Relaxed structures from a DFT study of the reaction C6H15OSi* + H* → C6H16OSi at a full inhibitor layer of (tert-butyl)(dimethylamino)dimethylsilane (bound by SiMe2(tBu)(NMe2) + H* → SiC6H15* + C2H7N; 0.7 per nm²) on methylated amorphous SiO2 (a model of SiOCH), with 2.8 Si-CH3 and 1.4 OH per nm²

They can include metastable forms and reference structures, such as a clean host or a free molecule. Learned potentials proposed many of the starting structures, and made any amorphous part.

A slab (C10H34O56Si30), relaxed in r2SCAN+rVV10 with the first 34 atoms held:
130
Lattice="12.0481 0 0 -0.1842 12.0409 0 0 0 30" pbc="T T F"
H 6.495 8.504 6
H 1.397 2.37 6.221
H 5.891 4.253 6.189
H 11.44 11.547 6.235
O 0.269 11.591 6.618
O 0.771 2.226 6.933
O 8.161 3.645 7.092
H 10.633 4.226 7.212
Si 6.606 3.958 7.436
Si 6.571 8.685 7.449
Si 0.771 0.764 7.654
O 7.192 10.182 7.744
H 2.94 4.14 7.884
Si 9.444 3.98 8.027
O 5.941 2.668 8.148
O 7.549 7.546 8.092
O 5.076 8.57 8.086
O 2.237 0.405 8.21
O 6.488 5.182 8.481
O 9.145 0.083 8.704
O 11.695 0.874 8.784
O 9.067 5.368 8.81
O 3.884 10.753 8.875
O 9.703 2.679 8.951
Si 7.654 6.183 8.968
Si 7.948 10.878 9.001
Si 3.326 0.06 9.346
Si 10.2 1.178 9.301
Si 4.285 9.267 9.312
O 8.806 9.659 9.647
O 2.968 8.441 9.835
O 6.863 11.426 10.101
O 5.329 9.28 10.562
O 2.308 11.819 10.685
Si 3.018 4.297 9.33
O 3.019 5.892 9.465
O 4.474 1.163 9.662
Si 5.368 2.513 9.67
O 4.385 3.744 9.991
O 1.803 3.599 10.149
O 7.304 6.463 10.516
Si 2.85 7.022 10.576
O 6.538 2.627 10.809
O 10.324 1.086 10.904
Si 9.201 9.48 11.213
O 1.405 6.787 11.277
O 11.727 3.258 11.538
O 10.68 10.025 11.477
O 4.133 7.033 11.583
Si 1.298 3.313 11.664
O 9.017 7.967 11.72
Si 7.092 11.467 11.715
Si 10.469 2.33 11.931
O 9.042 3.154 11.876
Si 4.966 8.402 11.918
Si 7.579 2.411 12.037
Si 7.671 7.092 11.952
Si 2.003 0.294 12.132
O 7.934 0.846 12.061
O 8.174 10.35 12.096
O 1.967 1.928 12.213
O 0.312 11.834 12.327
O 6.406 7.965 12.517
O 1.684 4.573 12.641
Si 1.154 6.12 12.741
O 5.862 11.27 12.746
Si 11.431 10.608 12.781
O 3.976 9.252 12.867
O 7.995 5.963 13.035
O 11.693 6.129 13.34
O 0.272 9.359 13.289
O 2.729 11.615 13.264
O 10.77 1.819 13.42
O 7.069 2.756 13.538
H 9.212 3.89 13.746
O 1.93 7.169 13.727
O 10.397 11.243 13.874
Si 3.352 10.28 13.958
Si 1.135 8.473 14.338
Si 5.961 11.247 14.412
Si 10.328 0.701 14.504
O 9.163 4.281 14.628
Si 8.497 5.775 14.575
H 7.054 9.111 14.686
H 8.27 10.38 14.719
O 8.775 1.007 14.822
O 6.225 0.726 14.937
Si 7.38 1.862 14.906
Si 11.298 6.476 14.921
O 9.709 6.811 14.949
O 2.265 9.49 14.88
C 7.265 10.12 15.044
O 4.526 10.717 14.951
H 6.226 5.483 15.44
O 0.067 7.84 15.374
H 11.438 4.153 15.715
C 7.104 6.06 15.735
H 6.833 7.118 15.717
O 11.216 0.868 15.815
C 11.832 5.117 16.037
H 0.876 5.065 16.056
H 7.236 10.112 16.136
H 10.287 10.137 16.315
C 7.248 2.769 16.495
H 6.346 3.379 16.534
H 2.073 0.794 16.612
H 8.113 3.395 16.697
H 1.424 11.137 16.679
H 7.363 5.803 16.763
H 11.495 5.303 17.059
C 1.508 0.056 17.189
H 8.663 11.981 17.217
Si 11.781 0.593 17.344
H 7.168 2.014 17.281
H 11.611 9.597 17.344
C 10.6 10.008 17.354
H 0.31 2.938 17.841
H 9.943 9.248 17.796
H 10.666 2.628 18.226
C 10.52 11.31 18.159
C 9.064 11.787 18.215
H 1.805 12.008 18.166
C 11.673 2.206 18.271
H 8.435 11.018 18.68
H 9.14 0.66 18.805
H 11.94 2.08 19.323
H 0.007 10.7 19.596
C 11.019 11.047 19.585
H 10.409 10.268 20.056
H 10.953 11.938 20.214
